Relaxed surfaces of Si10Ge2Ga2Se2Li2S (P-3m1)

Miller indices refer to the conventional cell with roughly a = 3.9 Å, c = 30.6 Å. A slab's termination, or an adsorbate's site, needn't be the most stable one. Unless it was free, the lattice is the bulk crystal's, which may come from another functional.

A (01-13) slab (8 Ga, 8 Ge, 8 Li, 4 S, 8 Se and 40 Si atoms), relaxed in r2SCAN+rVV10 with the first 25 atoms held:
76
Lattice="3.8589 0 0 -1.9294 32.1084 0 0 0 27.0716" pbc="T T F"
Si 0 29.948 11.174
Si 0 1.158 11.256
Si 1.929 4.476 11.338
Ge 0 7.828 11.409
Se 1.929 11.515 11.37
S 1.929 15.532 12.394
Se 1.929 19.55 13.419
Ge 0 23.237 13.38
Si 1.929 26.589 13.45
Si 0 29.907 13.533
Si 0 1.117 13.614
Si 1.929 4.437 13.696
Li 0 15.152 13.692
Si 0 7.749 13.78
Ga 1.929 11.174 13.827
Ga 0 20.934 14.137
Si 1.929 24.36 14.183
Li 1.929 16.957 14.271
Si 0 27.672 14.267
Si 1.929 30.991 14.349
Si 1.929 2.201 14.431
Si 0 5.519 14.513
Se 0 12.558 14.544
Ge 1.929 8.871 14.584
S 0 16.576 15.569
Si 1.929 24.589 6.738
Se 1.929 17.637 6.932
Si 0 5.51 7.007
Si 1.929 31.066 6.972
Ge 0 21.116 7.583
Si 1.929 22.461 7.673
Si 0 25.402 7.826
Si 0 27.691 7.775
Si 1.929 2.137 7.947
Ga 0 18.676 7.872
Ga 1.929 8.814 7.96
Si 1.929 28.957 8.003
Si 0 31.96 7.981
Ge 1.929 6.408 8.135
Li 1.929 15.268 8.094
Si 0 3.427 8.17
Se 0 10.351 8.217
S 0 14.471 9.149
Ge 1.929 22.155 10.147
Si 0 25.555 10.23
Si 1.929 0.1 10.4
Se 0 18.457 10.361
Si 1.929 28.847 10.392
Si 0 3.393 10.549
Li 1.929 14.069 10.488
Si 1.929 6.705 10.557
Ga 0 10.14 10.714
Li 0 15.888 11.038
Ga 1.929 19.856 10.956
Si 0 23.308 10.971
Si 1.929 26.604 11.09
Se 0 20.683 16.62
Ge 1.929 24.622 16.611
Si 0 27.574 16.656
Si 1.929 2.041 16.828
Si 1.929 28.863 16.845
Si 1.929 31.153 16.754
Si 0 5.607 16.904
Ga 1.929 22.219 16.868
Si 0 3.311 17.011
Ga 0 12.364 17.04
Li 1.929 16.014 16.981
Si 1.929 8.566 17.061
Ge 0 9.914 17.224
Li 0 18.011 17.408
Si 0 25.478 17.776
Si 0 32.017 17.802
Se 1.929 13.433 17.934
Si 1.929 6.428 17.989
S 1.929 17.695 18.776
Li 0 17.329 19.892

A (01-13) slab (8 Ga, 8 Ge, 8 Li, 4 S, 8 Se and 40 Si atoms), relaxed in r2SCAN+rVV10 with the first 25 atoms held:
76
Lattice="3.8589 0 0 -1.9294 32.1084 0 0 0 27.0716" pbc="T T F"
Si 0 29.948 11.174
Si 0 1.158 11.256
Si 1.929 4.476 11.338
Ge 0 7.828 11.409
Se 1.929 11.515 11.37
S 1.929 15.532 12.394
Se 1.929 19.55 13.419
Ge 0 23.237 13.38
Si 1.929 26.589 13.45
Si 0 29.907 13.533
Si 0 1.117 13.614
Si 1.929 4.437 13.696
Li 0 15.152 13.692
Si 0 7.749 13.78
Ga 1.929 11.174 13.827
Ga 0 20.934 14.137
Si 1.929 24.36 14.183
Li 1.929 16.957 14.271
Si 0 27.672 14.267
Si 1.929 30.991 14.349
Si 1.929 2.201 14.431
Si 0 5.519 14.513
Se 0 12.558 14.544
Ge 1.929 8.871 14.584
S 0 16.576 15.569
Si 1.929 24.616 6.766
Se 1.929 17.656 6.924
Si 0 5.562 7.005
Si 1.929 31.123 6.992
Ge 0 21.136 7.572
Si 1.929 22.477 7.674
Si 0 25.444 7.84
Si 0 27.739 7.764
Si 1.929 2.197 7.931
Ga 0 18.698 7.862
Ga 1.929 8.855 7.967
Si 1.929 29.001 7.987
Si 0 32.013 8.008
Si 0 3.478 8.146
Ge 1.929 6.449 8.137
Li 1.929 15.296 8.109
Se 0 10.392 8.219
S 0 14.501 9.155
Ge 1.929 22.155 10.145
Si 0 25.549 10.237
Si 1.929 0.093 10.411
Se 0 18.46 10.352
Si 1.929 28.848 10.383
Si 0 3.393 10.537
Li 1.929 14.073 10.473
Si 1.929 6.706 10.559
Ga 0 10.141 10.713
Ga 1.929 19.855 10.953
Si 0 23.303 10.972
Li 0 15.901 11.069
Si 1.929 26.606 11.086
Se 0 20.665 16.619
Ge 1.929 24.603 16.611
Si 0 27.55 16.663
Si 1.929 31.123 16.746
Si 1.929 2.021 16.83
Si 0 5.585 16.901
Ga 1.929 22.201 16.865
Si 1.929 28.829 16.857
Si 0 3.287 17.015
Ga 0 12.353 17.04
Li 1.929 16.001 16.954
Si 1.929 8.56 17.059
Ge 0 9.903 17.231
Li 0 18.004 17.414
Si 0 25.456 17.775
Si 0 31.992 17.785
Se 1.929 13.426 17.93
Si 1.929 6.418 17.973
S 1.929 17.664 18.776
Li 0 17.249 19.875
